Relaxed surfaces of SnGe2S5 (P41212)

Miller indices refer to the conventional cell with roughly a = 10.5 Å, c = 14.8 Å. A slab's termination, or an adsorbate's site, needn't be the most stable one. Unless it was free, the lattice is the bulk crystal's, which may come from another functional.

A (101) slab (32 Ge, 80 S and 16 Sn atoms), relaxed in r2SCAN+rVV10:
128
Lattice="10.3774 0 0 0 17.9676 0 0 0 31.0528" pbc="T T F"
Sn 2.428 1.163 7.349
Sn 4.868 14.936 7.377
S 2.525 3.72 8.05
S 7.158 13.91 8.02
Sn 5.165 6.048 8.347
S 4.393 17.501 8.428
S 5.993 2.652 8.528
S 7.923 17.462 8.597
S 9.658 2.751 8.734
S 7.723 5.652 8.708
S 9.541 8.59 8.669
S 2.631 8.356 8.823
S 6.104 8.425 8.822
S 4.584 11.505 8.843
S 0.888 11.628 8.809
S 1.067 17.658 8.921
S 2.889 14.591 8.996
Ge 6.121 0.557 9.295
Ge 9.594 0.665 9.512
Ge 7.762 3.586 9.498
Ge 0.87 9.548 9.584
Ge 2.763 12.519 9.609
Ge 4.344 9.473 9.661
Ge 7.578 13.687 10.142
Ge 2.434 4.109 10.176
Sn 8.081 7.699 10.555
S 9.559 14.663 10.637
S 4.362 5.166 10.792
S 0.734 5.424 10.814
S 7.7 11.527 10.761
S 5.847 14.746 11.033
S 2.429 2.091 11.06
S 5.808 0.49 11.511
S 9.532 0.518 11.738
S 7.651 3.68 11.7
S 0.8 9.435 11.818
S 4.504 9.372 11.878
S 2.728 12.626 11.855
Sn 3.032 16.552 12.157
Ge 7.621 1.513 12.297
Ge 2.666 10.5 12.445
Ge 9.616 14.543 12.845
Ge 0.868 5.465 13.045
Ge 7.832 11.576 12.985
Ge 4.355 5.401 13.083
Ge 2.45 2.449 13.23
Ge 6.152 14.629 13.21
S 6.087 6.556 13.602
S 9.441 6.601 13.6
S 7.683 9.494 13.603
S 9.739 12.478 13.7
S 1.137 15.331 13.668
S 2.626 6.615 13.772
S 8.004 15.712 13.846
S 4.37 3.355 13.933
S 0.629 3.459 13.978
S 6.06 12.532 13.953
S 2.613 0.445 14.091
S 4.529 15.746 14.126
S 7.653 1.674 14.447
S 2.467 10.379 14.643
Sn 7.705 5.172 15.127
Sn 9.667 8.861 15.13
Sn 0.459 17.368 15.349
Sn 5.647 0.583 15.704
Sn 4.479 9.091 15.922
Sn 2.517 12.779 15.926
S 7.656 7.572 16.41
S 2.464 16.277 16.606
S 9.718 2.205 16.927
S 7.802 17.506 16.962
S 0.871 5.42 17.099
S 5.817 14.492 17.075
S 9.559 14.596 17.12
S 2.816 2.24 17.206
S 7.815 11.337 17.281
S 6.326 2.62 17.385
S 4.55 5.473 17.352
S 2.495 8.457 17.45
S 0.898 11.395 17.451
S 4.253 11.351 17.453
Ge 0.963 3.322 17.843
Ge 7.639 15.502 17.823
Ge 6.056 12.487 18.008
Ge 9.544 12.551 17.97
Ge 2.644 6.375 18.067
Ge 4.428 3.409 18.208
Ge 7.855 7.451 18.608
Ge 2.433 16.439 18.756
Sn 8.22 1.4 18.896
S 7.917 5.325 19.198
S 5.988 8.516 19.235
S 9.693 8.579 19.175
S 4.343 17.433 19.315
S 2.462 14.271 19.353
S 0.619 17.462 19.542
S 0.659 3.205 20.02
S 7.618 15.86 19.993
S 5.922 12.528 20.238
S 2.512 6.424 20.292
S 9.551 12.786 20.261
S 4.37 3.288 20.416
Sn 2.892 10.252 20.498
Ge 2.389 4.264 20.91
Ge 7.622 13.843 20.876
Ge 7.952 5.433 21.443
Ge 9.532 8.478 21.392
Ge 6.058 8.404 21.469
Ge 4.406 17.286 21.541
Ge 2.574 14.365 21.555
Ge 0.932 17.394 21.757
S 6.255 0.293 22.131
S 8.077 3.36 22.056
S 6.077 6.323 22.243
S 9.773 6.446 22.21
S 0.915 9.527 22.23
S 7.819 9.595 22.23
S 2.534 12.299 22.345
S 4.469 15.2 22.319
S 4.352 9.361 22.383
S 2.735 0.489 22.456
S 0.804 15.299 22.525
S 9.582 0.45 22.625
Sn 10.353 11.903 22.706
S 1.969 4.041 23.032
S 7.714 14.232 23.003
Sn 10.057 3.015 23.675
Sn 7.616 16.788 23.704

A (001) slab (16 Ge, 40 S and 8 Sn atoms), relaxed in r2SCAN+rVV10 with the first 32 atoms held:
64
Lattice="10.3774 0 0 0 10.3774 0 0 0 30.5175" pbc="T T F"
Sn 7.941 4.559 11.963
S 6.189 2.514 12.202
Ge 0.836 7.886 12.176
Ge 4.319 7.875 12.219
S 9.542 2.542 12.283
S 2.614 2.709 12.377
S 0.666 6.009 13.373
S 4.374 6.004 13.425
S 0.658 9.719 13.425
S 4.369 9.711 13.477
S 7.669 7.764 14.474
S 7.835 0.836 14.568
S 7.863 4.188 14.648
Ge 2.503 6.058 14.631
Ge 2.492 9.541 14.675
Sn 5.819 2.436 14.888
Sn 0.63 2.752 15.63
Ge 7.68 6.025 15.843
S 2.675 1.001 15.869
S 2.646 4.353 15.95
Ge 7.691 9.508 15.886
S 2.48 7.802 16.044
S 9.557 5.855 17.04
S 5.847 5.847 17.092
S 5.855 9.557 17.144
S 9.562 9.562 17.092
S 7.802 2.48 18.141
S 4.353 2.646 18.235
S 1.001 2.675 18.315
Ge 6.025 7.68 18.342
Ge 9.508 7.691 18.298
Sn 2.752 0.63 18.555
S 2.651 2.719 7.113
S 2.426 9.625 7.147
S 2.445 6.18 7.164
Sn 3.901 7.919 8.223
Ge 2.622 0.965 8.471
Ge 2.634 4.459 8.481
S 0.791 0.868 9.74
S 4.48 0.859 9.736
S 0.795 4.584 9.758
S 4.493 4.565 9.76
S 9.496 7.729 10.849
S 2.605 7.923 10.814
Ge 0.875 2.723 10.95
Ge 4.338 2.708 10.982
S 6.124 7.67 11.014
Sn 7.82 9.392 11.826
Sn 2.631 6.174 18.692
Ge 9.526 2.481 19.535
S 0.935 7.896 19.503
Ge 6.063 2.466 19.568
S 7.794 7.643 19.704
S 4.307 7.837 19.668
S 5.984 0.605 20.759
S 9.682 0.624 20.758
S 5.979 4.32 20.777
S 9.669 4.33 20.782
Ge 7.823 0.73 22.037
Ge 7.81 4.223 22.047
Sn 9.09 7.647 22.294
S 7.84 2.469 23.405
S 7.614 5.941 23.371
S 7.634 9.386 23.353

A (001) slab (32 Ge, 80 S and 16 Sn atoms), relaxed in r2SCAN+rVV10 with the first 32 atoms held:
128
Lattice="10.3774 0 0 0 10.3774 0 0 0 45.1854" pbc="T T F"
Sn 2.436 5.819 19.297
Ge 9.541 2.492 19.51
S 4.188 7.863 19.536
Ge 6.058 2.503 19.553
S 0.836 7.835 19.617
S 7.764 7.669 19.711
S 9.711 4.369 20.707
S 6.009 0.666 20.811
S 9.719 0.658 20.759
S 6.004 4.374 20.759
S 2.709 2.614 21.808
S 2.542 9.542 21.902
Ge 7.886 0.836 22.008
Ge 7.875 4.319 21.965
S 2.514 6.189 21.982
Sn 4.559 7.941 22.222
Sn 9.747 7.625 22.964
Ge 2.686 0.869 23.22
Ge 2.697 4.352 23.177
S 7.703 9.377 23.203
S 7.731 6.024 23.284
S 7.897 2.575 23.378
S 0.815 0.815 24.426
S 0.82 4.522 24.374
S 4.531 4.531 24.426
S 4.522 0.82 24.478
S 2.575 7.897 25.475
Ge 0.869 2.686 25.632
S 6.024 7.731 25.569
S 9.377 7.703 25.649
Ge 4.352 2.697 25.675
Sn 7.625 9.747 25.889
S 2.581 2.745 7.073
S 2.378 9.632 7.115
S 2.381 6.213 7.171
Sn 3.867 7.943 8.214
Ge 2.599 0.98 8.419
Ge 2.614 4.476 8.453
S 4.498 0.863 9.617
S 4.516 4.575 9.666
S 0.818 0.874 9.759
S 0.821 4.58 9.801
S 9.499 7.79 10.764
S 2.669 7.875 10.82
Ge 4.403 2.706 10.867
Ge 0.957 2.714 10.98
S 6.196 7.653 11.008
Sn 8.08 4.513 11.884
S 6.292 2.469 12.022
Sn 7.853 9.328 11.974
Ge 0.817 7.901 12.098
Ge 4.414 7.854 12.227
S 2.747 2.704 12.344
S 9.664 2.554 12.374
S 0.677 6.053 13.349
S 0.718 9.761 13.339
S 4.42 9.726 13.448
S 4.39 6.009 13.465
S 7.637 7.919 14.517
S 7.824 4.289 14.554
Ge 2.494 6.108 14.63
Ge 2.521 9.581 14.627
Sn 5.735 2.536 14.662
S 7.86 1.03 14.752
Sn 0.607 2.812 15.619
S 2.673 1.055 15.808
Ge 7.673 6.083 15.804
S 2.61 4.425 15.981
S 2.482 7.867 16.024
Ge 7.678 9.649 15.98
S 5.843 5.896 17.049
S 9.556 5.91 16.98
S 9.574 9.61 17.134
S 5.832 9.606 17.203
S 7.805 2.494 18.146
S 4.379 2.662 18.197
S 1.001 2.69 18.316
Ge 6.024 7.698 18.347
Ge 9.506 7.711 18.3
Sn 2.763 0.659 18.491
Sn 7.952 4.53 26.695
Ge 0.835 7.868 26.838
S 6.19 2.499 26.869
Ge 4.318 7.855 26.885
S 9.568 2.527 26.988
S 2.617 2.695 27.039
S 0.643 5.96 27.982
S 4.385 5.956 28.051
S 0.654 9.67 28.136
S 4.368 9.656 28.205
S 7.799 0.764 29.205
Ge 2.49 5.917 29.205
S 7.67 7.699 29.161
S 7.861 4.134 29.377
Ge 2.484 9.483 29.382
Sn 5.795 2.376 29.566
S 2.671 4.159 30.434
Sn 0.546 2.653 30.523
S 2.635 0.9 30.631
Ge 7.71 5.985 30.558
Ge 7.683 9.458 30.555
S 2.448 7.647 30.669
S 9.609 5.84 31.738
S 9.579 9.557 31.72
S 5.906 5.805 31.847
S 5.865 9.514 31.837
S 7.935 2.485 32.841
S 4.475 2.634 32.812
Ge 9.603 7.712 32.958
Ge 6.006 7.665 33.087
S 1.103 2.72 33.163
Sn 2.664 6.238 33.212
Sn 2.892 0.676 33.302
Ge 6.146 2.475 34.205
S 1.007 7.913 34.178
Ge 9.592 2.483 34.318
S 7.858 7.692 34.366
S 4.311 7.777 34.421
S 6.01 0.608 35.384
S 6.007 4.315 35.427
S 9.705 0.614 35.519
S 9.687 4.326 35.568
Ge 7.803 0.712 36.733
Ge 7.788 4.209 36.767
Sn 9.056 7.623 36.971
S 7.57 9.353 38.014
S 7.77 2.444 38.112
S 7.566 5.934 38.07

A (110) slab (32 Ge, 80 S and 16 Sn atoms), relaxed in r2SCAN+rVV10 with the first 64 atoms held:
128
Lattice="14.6678 0 0 0 14.6759 0 0 0 30.6432" pbc="T T F"
Sn 9.538 4.946 12.047
Sn 5.13 9.73 12.047
S 9.858 2.389 12.341
Ge 4.873 4.824 12.263
Ge 9.795 9.852 12.263
S 4.81 12.287 12.341
S 7.334 0 12.395
Ge 2.418 2.353 12.377
S 12.224 4.739 12.364
S 2.444 9.937 12.364
Ge 12.25 12.323 12.377
S 0 7.338 12.617
S 3.667 0.931 13.547
S 6.285 3.575 13.48
S 3.667 6.185 13.547
S 11.001 8.491 13.547
S 8.383 11.101 13.48
S 11.001 13.745 13.547
S 1.049 3.575 13.615
S 13.619 11.101 13.615
S 7.334 7.338 14.478
S 0 0 14.7
Ge 4.916 2.353 14.718
S 9.778 4.739 14.731
S 4.89 9.937 14.731
Ge 9.752 12.323 14.718
S 12.143 2.389 14.754
Ge 2.461 4.824 14.832
Ge 12.207 9.852 14.832
S 2.524 12.287 14.754
Sn 12.463 4.946 15.048
Sn 2.204 9.73 15.048
Sn 8.797 1.501 15.939
S 1.143 6.131 15.936
Ge 8.583 6.167 15.901
Ge 6.085 8.508 15.901
S 13.525 8.545 15.936
Sn 5.871 13.175 15.939
S 6.111 1.184 16.146
Ge 13.462 1.284 16.061
Ge 1.206 13.391 16.061
S 8.557 13.492 16.146
S 3.719 3.56 16.165
S 10.949 11.116 16.165
S 7.386 4.72 17.108
S 4.716 7.271 17.122
S 9.952 7.405 17.122
S 7.282 9.956 17.108
S 12.05 0.067 17.311
S 0.052 2.618 17.325
S 14.616 12.058 17.325
S 2.618 14.609 17.311
S 11.053 3.778 18.268
S 13.445 6.154 18.286
S 1.223 8.522 18.286
S 3.615 10.898 18.268
Ge 6.128 6.053 18.371
Ge 8.54 8.622 18.371
Ge 1.249 1.17 18.532
S 8.477 1.207 18.497
Sn 1.463 5.837 18.494
Sn 13.205 8.839 18.494
S 6.191 13.469 18.497
Ge 13.419 13.505 18.532
S 7.334 0 7.167
S 4.991 2.592 7.235
S 9.677 12.084 7.235
S 0 7.338 7.34
S 2.621 5.046 7.379
S 12.047 9.63 7.379
Sn 2.756 2.734 8.341
Sn 11.912 11.942 8.341
Ge 6.094 1.235 8.532
Ge 8.574 13.441 8.532
Ge 1.255 6.105 8.689
Ge 13.413 8.571 8.689
S 9.962 0.015 9.779
S 7.311 2.628 9.802
S 7.357 12.048 9.802
S 4.706 14.661 9.779
S 0.016 4.722 9.964
S 2.625 7.325 9.99
S 12.042 7.351 9.99
S 14.652 9.954 9.964
S 3.581 3.53 10.942
S 11.087 11.145 10.942
Ge 8.548 1.251 11
Ge 6.12 13.425 11
S 6.16 6.034 11.132
S 8.507 8.642 11.132
S 1.086 1.062 11.196
Ge 13.461 6.15 11.167
Ge 1.207 8.526 11.167
S 13.582 13.613 11.196
Sn 13.179 1.458 12.138
Sn 1.488 13.218 12.138
Sn 4.733 2.417 18.825
Sn 9.934 12.259 18.825
Ge 9.829 2.486 19.624
S 4.759 4.924 19.626
S 9.909 9.752 19.626
Ge 4.839 12.19 19.624
Ge 12.3 4.932 19.726
Ge 2.368 9.744 19.726
S 2.4 2.554 19.775
S 7.334 7.338 19.834
S 12.267 12.122 19.775
S 0 0 19.931
S 8.426 3.818 20.839
S 11.033 6.405 20.842
S 3.635 8.271 20.842
S 6.242 10.858 20.839
S 11.005 1.166 20.919
S 13.668 3.759 20.941
S 1 10.917 20.941
S 3.662 13.51 20.919
Ge 9.886 4.949 22.087
Ge 4.782 9.727 22.087
Sn 6.214 5.947 22.2
Sn 8.453 8.729 22.2
Ge 12.354 2.414 22.259
Ge 2.314 12.262 22.259
S 8.557 6.318 23.299
S 6.111 8.358 23.299
S 13.54 1.229 23.46
S 11.037 3.799 23.521
S 3.631 10.877 23.521
S 1.128 13.447 23.46

A (110) slab (32 Ge, 80 S and 16 Sn atoms), relaxed in r2SCAN+rVV10 with the first 44 atoms held:
128
Lattice="14.6678 0 0 0 14.6759 0 0 0 28.0927" pbc="T T F"
S 1.223 1.184 11.946
S 3.615 3.56 11.927
S 11.053 11.116 11.927
S 13.445 13.492 11.946
Ge 8.54 1.284 12.031
Ge 6.128 13.391 12.031
Sn 13.205 1.501 12.154
S 6.191 6.131 12.157
Ge 13.419 6.167 12.192
Ge 1.249 8.508 12.192
S 8.477 8.545 12.157
Sn 1.463 13.175 12.154
Sn 9.538 4.946 13.045
Sn 5.13 9.73 13.045
S 9.858 2.389 13.339
Ge 4.873 4.824 13.261
Ge 9.795 9.852 13.261
S 4.81 12.287 13.339
S 7.334 0 13.393
Ge 2.418 2.353 13.375
S 12.224 4.739 13.362
S 2.444 9.937 13.362
Ge 12.25 12.323 13.375
S 0 7.338 13.615
S 3.667 0.931 14.545
S 6.285 3.575 14.478
S 3.667 6.185 14.545
S 11.001 8.491 14.545
S 8.383 11.101 14.478
S 11.001 13.745 14.545
S 1.049 3.575 14.613
S 13.619 11.101 14.613
S 7.334 7.338 15.476
S 0 0 15.698
Ge 4.916 2.353 15.716
S 9.778 4.739 15.729
S 4.89 9.937 15.729
Ge 9.752 12.323 15.716
S 12.143 2.389 15.752
Ge 2.461 4.824 15.83
Ge 12.207 9.852 15.83
S 2.524 12.287 15.752
Sn 12.463 4.946 16.046
Sn 2.204 9.73 16.046
S 9.285 3.265 7.093
S 5.382 11.41 7.093
S 12.811 4.255 7.27
S 1.856 10.421 7.27
S 10.41 1.624 7.688
S 11.644 5.931 7.663
S 3.024 8.744 7.663
S 4.258 13.052 7.688
S 7.334 0 8.163
S 4.959 2.562 8.229
S 9.709 12.114 8.229
S 0 7.338 8.336
S 2.608 5.02 8.388
S 12.06 9.656 8.388
Ge 9.93 4.842 8.575
Ge 4.738 9.833 8.575
Ge 12.065 2.695 8.755
Ge 2.603 11.981 8.755
Sn 2.642 2.631 9.264
S 8.438 6.291 9.257
S 6.23 8.385 9.257
Sn 12.026 12.045 9.264
Ge 6.075 1.209 9.531
Ge 8.592 13.467 9.531
S 13.5 1.291 9.559
Sn 5.833 5.687 9.632
Sn 8.835 8.988 9.632
S 1.168 13.385 9.559
Ge 1.228 6.093 9.693
Ge 13.44 8.583 9.693
S 10.893 3.811 10.294
S 3.774 10.865 10.294
S 7.323 2.631 10.741
S 7.345 12.045 10.741
S 4.725 0.021 10.853
S 14.612 4.741 10.938
S 0.056 9.935 10.938
S 9.943 14.655 10.853
S 2.628 7.24 11.02
S 12.04 7.436 11.02
S 1.131 6.158 16.872
Ge 8.583 6.17 16.911
Ge 6.085 8.506 16.911
S 13.537 8.518 16.872
Ge 13.449 1.285 17.044
Sn 8.788 1.566 16.962
Sn 5.88 13.11 16.962
Ge 1.219 13.391 17.044
S 6.111 1.162 17.097
S 8.557 13.514 17.097
S 3.712 3.545 17.182
S 10.956 11.131 17.182
S 4.724 7.258 18.149
S 9.944 7.418 18.149
S 7.403 4.732 18.153
S 7.265 9.944 18.153
S 12.06 0.028 18.324
S 0.086 2.616 18.293
S 14.581 12.06 18.293
S 2.608 14.647 18.324
S 11.209 3.721 19.035
S 3.459 10.955 19.035
Sn 1.628 6.129 19.414
Ge 6.142 6.063 19.429
Sn 13.04 8.547 19.414
Ge 8.526 8.613 19.429
S 8.667 1.28 19.464
S 6 13.396 19.464
Ge 1.276 1.225 19.63
S 13.713 5.988 19.614
S 0.955 8.688 19.614
Ge 13.392 13.45 19.63
Sn 4.736 2.609 19.779
Sn 9.932 12.066 19.779
Ge 10.694 1.805 20.231
Ge 3.974 12.871 20.231
Ge 13.113 3.843 20.251
Ge 1.554 10.833 20.251
S 4.878 4.928 20.784
S 7.334 7.338 20.791
S 9.789 9.748 20.784
S 2.384 2.617 20.855
S 12.284 12.059 20.855
S 0 0 20.972
